Relaxed structures from a DFT study of Al on Si's site next to interstitial Cu in Si (Fd-3m)

They can include metastable forms, forms that only their symmetry keeps from distorting, and reference structures, such as a clean host or a free molecule. Many lattices were held, and may come from another functional. Learned potentials proposed many of the starting structures, and made any amorphous part.

A supercell with the defect (1 Al, 1 Cu and 63 Si atoms), relaxed in r2SCAN:
65
Lattice="10.8884 0 0 0 0 10.8885 0 -10.8885 0" pbc="T T T"
Cu 3.235 -4.686 0.594
Si 0.688 -10.219 0.682
Si 6.131 -10.204 0.673
Si 3.406 -7.501 0.691
Si 8.85 -7.487 0.674
Si 0.669 -4.785 0.702
Si 6.15 -4.769 0.684
Si 3.427 -2.028 0.704
Si 8.859 -2.046 0.68
Si 10.205 -8.857 2.032
Si 7.5 -6.134 2.05
Si 10.219 -3.411 2.048
Si 7.493 -0.679 2.031
Si 4.775 -8.855 2.05
Si 2.005 -6.174 2.09
Si 4.804 -3.383 2.068
Si 2.055 -0.686 2.052
Si 3.396 -10.206 3.409
Si 8.847 -10.213 3.403
Si 0.647 -7.52 3.438
Si 6.132 -7.493 3.407
Si 3.406 -4.776 3.417
Si 8.849 -4.757 3.403
Si 0.682 -2.044 3.405
Si 6.143 -2.023 3.421
Si 7.49 -8.851 4.767
Si 2.044 -8.845 4.763
Si 4.776 -6.135 4.77
Si 10.203 -6.114 4.774
Si 2.041 -3.402 4.765
Si 7.483 -3.406 4.752
Si 4.756 -0.68 4.771
Si 10.21 -0.68 4.761
Si 0.68 -10.192 6.109
Si 6.121 -10.211 6.128
Si 3.397 -7.493 6.123
Si 8.846 -7.487 6.129
Si 0.687 -4.764 6.136
Si 6.131 -4.757 6.119
Si 3.401 -2.05 6.135
Si 8.82 -2.04 6.101
Si 10.173 -3.39 7.446
Si 4.757 -8.855 7.485
Si 10.21 -8.844 7.485
Si 2.056 -6.135 7.489
Si 7.493 -6.114 7.483
Si 4.778 -3.412 7.487
Si 2.036 -0.651 7.457
Si 7.483 -0.678 7.485
Si 0.562 -1.931 8.738
Si 8.822 -10.183 8.847
Si 0.683 -7.488 8.848
Si 6.144 -7.505 8.827
Si 3.427 -4.786 8.831
Si 6.126 -2.044 8.848
Si 3.402 -10.22 8.856
Si 8.86 -4.764 8.851
Al 1.946 -3.278 10.084
Si 2.042 -8.849 10.206
Si 7.483 -8.835 10.212
Si 4.805 -6.152 10.186
Si 10.22 -6.131 10.216
Si 7.498 -3.397 10.201
Si 4.777 -0.685 10.217
Si 10.173 -0.64 10.198

A supercell with the defect (1 Al, 1 Cu and 63 Si atoms), relaxed in HSE06:
65
Lattice="10.8884 0 0 0 0 10.8885 0 -10.8885 0" pbc="T T T"
Cu 3.252 -4.691 0.599
Si 0.687 -10.218 0.681
Si 6.131 -10.203 0.674
Si 3.404 -7.501 0.692
Si 8.85 -7.487 0.673
Si 0.662 -4.79 0.708
Si 6.149 -4.769 0.682
Si 3.431 -2.02 0.707
Si 8.858 -2.046 0.681
Si 4.775 -8.854 2.05
Si 10.204 -8.857 2.031
Si 7.5 -6.132 2.047
Si 10.216 -3.41 2.048
Si 7.493 -0.678 2.031
Si 1.994 -6.18 2.098
Si 4.81 -3.375 2.074
Si 2.055 -0.681 2.051
Si 3.396 -10.205 3.409
Si 8.846 -10.213 3.404
Si 0.641 -7.527 3.445
Si 6.132 -7.49 3.406
Si 3.403 -4.774 3.419
Si 8.847 -4.757 3.403
Si 0.682 -2.042 3.403
Si 6.147 -2.02 3.428
Si 2.046 -8.848 4.765
Si 7.489 -8.85 4.767
Si 4.775 -6.134 4.768
Si 10.202 -6.113 4.775
Si 2.04 -3.399 4.765
Si 7.485 -3.406 4.754
Si 4.755 -0.678 4.772
Si 10.211 -0.68 4.76
Si 0.68 -10.194 6.111
Si 6.12 -10.211 6.128
Si 3.397 -7.492 6.122
Si 8.845 -7.487 6.13
Si 0.685 -4.763 6.135
Si 6.131 -4.758 6.118
Si 3.4 -2.049 6.136
Si 8.822 -2.04 6.102
Si 10.173 -3.389 7.446
Si 4.756 -8.856 7.483
Si 10.211 -8.844 7.485
Si 2.055 -6.135 7.484
Si 7.494 -6.114 7.482
Si 4.779 -3.411 7.483
Si 2.035 -0.652 7.459
Si 7.483 -0.678 7.485
Si 0.563 -1.934 8.74
Si 8.823 -10.186 8.847
Si 0.683 -7.487 8.847
Si 6.15 -7.513 8.823
Si 3.43 -4.79 8.822
Si 8.858 -4.762 8.85
Si 6.124 -2.044 8.848
Si 3.4 -10.219 8.856
Al 1.949 -3.282 10.087
Si 2.041 -8.848 10.206
Si 7.486 -8.838 10.212
Si 4.81 -6.16 10.175
Si 10.217 -6.131 10.214
Si 7.496 -3.396 10.2
Si 4.778 -0.681 10.216
Si 10.174 -0.641 10.198

A supercell with the defect (1 Al, 1 Cu and 63 Si atoms), relaxed in PBEsol:
65
Lattice="10.8884 0 0 0 0 10.8885 0 -10.8885 0" pbc="T T T"
Cu 3.237 -4.687 0.595
Si 0.693 -10.223 0.684
Si 6.131 -10.204 0.673
Si 3.407 -7.497 0.694
Si 8.852 -7.485 0.672
Si 0.679 -4.784 0.7
Si 6.149 -4.77 0.685
Si 3.425 -2.037 0.703
Si 8.862 -2.049 0.681
Si 10.205 -8.86 2.029
Si 10.224 -3.413 2.046
Si 7.495 -0.68 2.028
Si 4.776 -8.855 2.051
Si 2.002 -6.178 2.094
Si 7.502 -6.135 2.05
Si 4.806 -3.385 2.068
Si 2.058 -0.69 2.053
Si 3.394 -10.206 3.409
Si 8.847 -10.214 3.404
Si 0.638 -7.522 3.442
Si 6.133 -7.492 3.408
Si 3.406 -4.779 3.413
Si 8.85 -4.754 3.401
Si 0.682 -2.044 3.406
Si 6.142 -2.018 3.42
Si 7.48 -3.405 4.747
Si 7.49 -8.852 4.768
Si 2.043 -8.843 4.762
Si 4.777 -6.135 4.77
Si 10.201 -6.11 4.778
Si 2.043 -3.404 4.763
Si 4.753 -0.679 4.773
Si 10.211 -0.68 4.762
Si 0.682 -10.192 6.108
Si 6.121 -10.211 6.128
Si 3.397 -7.492 6.124
Si 8.846 -7.489 6.13
Si 0.691 -4.765 6.139
Si 6.132 -4.757 6.118
Si 3.402 -2.056 6.137
Si 8.817 -2.04 6.097
Si 10.17 -3.392 7.44
Si 4.755 -8.856 7.485
Si 10.212 -8.846 7.486
Si 2.058 -6.136 7.493
Si 7.496 -6.111 7.483
Si 4.778 -3.415 7.49
Si 2.042 -0.65 7.455
Si 7.483 -0.679 7.486
Si 0.548 -1.918 8.726
Si 8.817 -10.179 8.848
Si 0.684 -7.49 8.848
Si 6.144 -7.503 8.823
Si 3.425 -4.785 8.839
Si 6.125 -2.045 8.849
Si 3.403 -10.222 8.86
Si 8.864 -4.764 8.853
Al 1.937 -3.269 10.074
Si 2.044 -8.848 10.208
Si 7.479 -8.83 10.213
Si 4.806 -6.151 10.187
Si 10.225 -6.13 10.217
Si 7.498 -3.398 10.201
Si 4.776 -0.688 10.22
Si 10.169 -0.634 10.201

A supercell with the defect (1 Al, 1 Cu and 63 Si atoms), relaxed in RPBE:
65
Lattice="10.8884 0 0 0 0 10.8885 0 -10.8885 0" pbc="T T T"
Cu 3.258 -4.695 0.607
Si 0.689 -10.219 0.682
Si 6.13 -10.203 0.673
Si 3.404 -7.499 0.693
Si 8.85 -7.484 0.672
Si 0.67 -4.786 0.702
Si 6.149 -4.768 0.683
Si 3.426 -2.027 0.704
Si 8.86 -2.047 0.68
Si 10.203 -8.859 2.029
Si 7.5 -6.133 2.049
Si 10.22 -3.411 2.046
Si 7.495 -0.677 2.028
Si 4.774 -8.854 2.05
Si 1.992 -6.183 2.099
Si 4.811 -3.375 2.074
Si 2.055 -0.686 2.052
Si 3.395 -10.206 3.408
Si 8.846 -10.213 3.403
Si 0.636 -7.529 3.447
Si 6.132 -7.492 3.406
Si 3.404 -4.777 3.414
Si 8.849 -4.755 3.401
Si 0.682 -2.043 3.405
Si 6.149 -2.015 3.427
Si 7.489 -8.851 4.767
Si 2.045 -8.848 4.765
Si 4.775 -6.135 4.769
Si 10.2 -6.111 4.776
Si 2.042 -3.402 4.763
Si 7.484 -3.407 4.752
Si 4.754 -0.678 4.773
Si 10.211 -0.68 4.761
Si 0.681 -10.194 6.11
Si 6.12 -10.21 6.128
Si 3.398 -7.492 6.123
Si 8.846 -7.488 6.129
Si 0.688 -4.763 6.135
Si 6.131 -4.757 6.118
Si 3.402 -2.053 6.136
Si 8.82 -2.04 6.1
Si 10.172 -3.392 7.444
Si 4.755 -8.856 7.484
Si 10.211 -8.846 7.486
Si 2.055 -6.135 7.488
Si 7.495 -6.113 7.481
Si 4.778 -3.413 7.487
Si 2.041 -0.652 7.457
Si 7.482 -0.679 7.486
Si 0.556 -1.924 8.732
Si 8.82 -10.182 8.847
Si 0.683 -7.488 8.847
Si 6.149 -7.509 8.821
Si 3.426 -4.786 8.83
Si 6.124 -2.044 8.848
Si 3.402 -10.22 8.858
Si 8.861 -4.763 8.85
Al 1.942 -3.274 10.079
Si 2.041 -8.848 10.207
Si 7.483 -8.835 10.213
Si 4.81 -6.158 10.178
Si 10.22 -6.13 10.214
Si 7.497 -3.397 10.2
Si 4.776 -0.685 10.218
Si 10.171 -0.638 10.2
